Relaxed crystal structures

K2Ag (P6/mmm), relaxed in r2SCAN:
{"group": "P6/mmm", "cell": {"a": 5.861, "c": 3.818}, "sites": [["K", "2c", "1/3", "2/3", 0], ["Ag", "1b", 0, 0, 0.5]]}

Cs2AgBi (Cmcm), relaxed in r2SCAN:
{"group": "Cmcm", "cell": {"a": 11.833, "b": 8.557, "c": 7.024}, "sites": [["Cs", "8g", 0.1675, 0.6628, 0.25], ["Ag", "4a", 0, 0, 0], ["Bi", "4c", 0, 0.2514, 0.25]]}

Rb3Ag3Bi2 (R-3m), relaxed in r2SCAN:
{"group": "R-3m", "cell": {"a": 6.455, "c": 23.379}, "sites": [["Rb", "3b", 0, 0, 0.5], ["Rb", "6c", 0, 0, 0.0843], ["Ag", "9e", 0.5, 0, 0], ["Bi", "6c", 0, 0, 0.2439]]}

CsRb2Ag3Bi2 (R-3m), relaxed in r2SCAN:
{"group": "R-3m", "cell": {"a": 6.506, "c": 23.493}, "sites": [["Cs", "3b", 0, 0, 0.5], ["Rb", "6c", 0, 0, 0.0842], ["Ag", "9e", 0.5, 0, 0], ["Bi", "6c", 0, 0, 0.2453]]}

CsAgSn2 (Fd-3m), relaxed in r2SCAN:
{"group": "Fd-3m", "origin": 2, "cell": {"a": 13.254}, "sites": [["Cs", "16d", 0.5, 0.5, 0.5], ["Ag", "16c", 0, 0, 0], ["Sn", "32e", 0.208, 0.208, 0.208]]}

Cs3Ag2AuBi2 (C2/m), relaxed in r2SCAN:
{"group": "C2/m", "cell": {"a": 12.099, "b": 6.605, "c": 8.91, "beta": 119.31}, "sites": [["Cs", "2d", 0, 0.5, 0.5], ["Cs", "4i", 0.0784, 0, 0.2491], ["Ag", "4e", 0.25, 0.25, 0], ["Au", "2b", 0, 0.5, 0], ["Bi", "4i", 0.7513, 0, 0.2527]]}

Cs2RbAg3Bi2 (R-3m), relaxed in r2SCAN:
{"group": "R-3m", "cell": {"a": 6.722, "c": 23.461}, "sites": [["Rb", "3b", 0, 0, 0.5], ["Cs", "6c", 0, 0, 0.0845], ["Ag", "9e", 0.5, 0, 0], ["Bi", "6c", 0, 0, 0.2477]]}

Cs3Ag3Bi2 (I-43m), relaxed in r2SCAN:
{"group": "I-43m", "cell": {"a": 10.824}, "sites": [["Cs", "12d", 0.25, 0.5, 0], ["Ag", "12e", 0.1981, 0, 0], ["Bi", "8c", 0.185, 0.185, 0.185]]}

Cs3Ag3Bi2 (Cmcm), relaxed in r2SCAN:
{"group": "Cmcm", "cell": {"a": 21.813, "b": 8.144, "c": 7.228}, "sites": [["Cs", "4c", 0, 0.6523, 0.25], ["Cs", "8g", 0.1933, 0.6923, 0.25], ["Ag", "8e", 0.0965, 0, 0], ["Ag", "4c", 0, 0.1421, 0.25], ["Bi", "8g", 0.1218, 0.2526, 0.25]]}
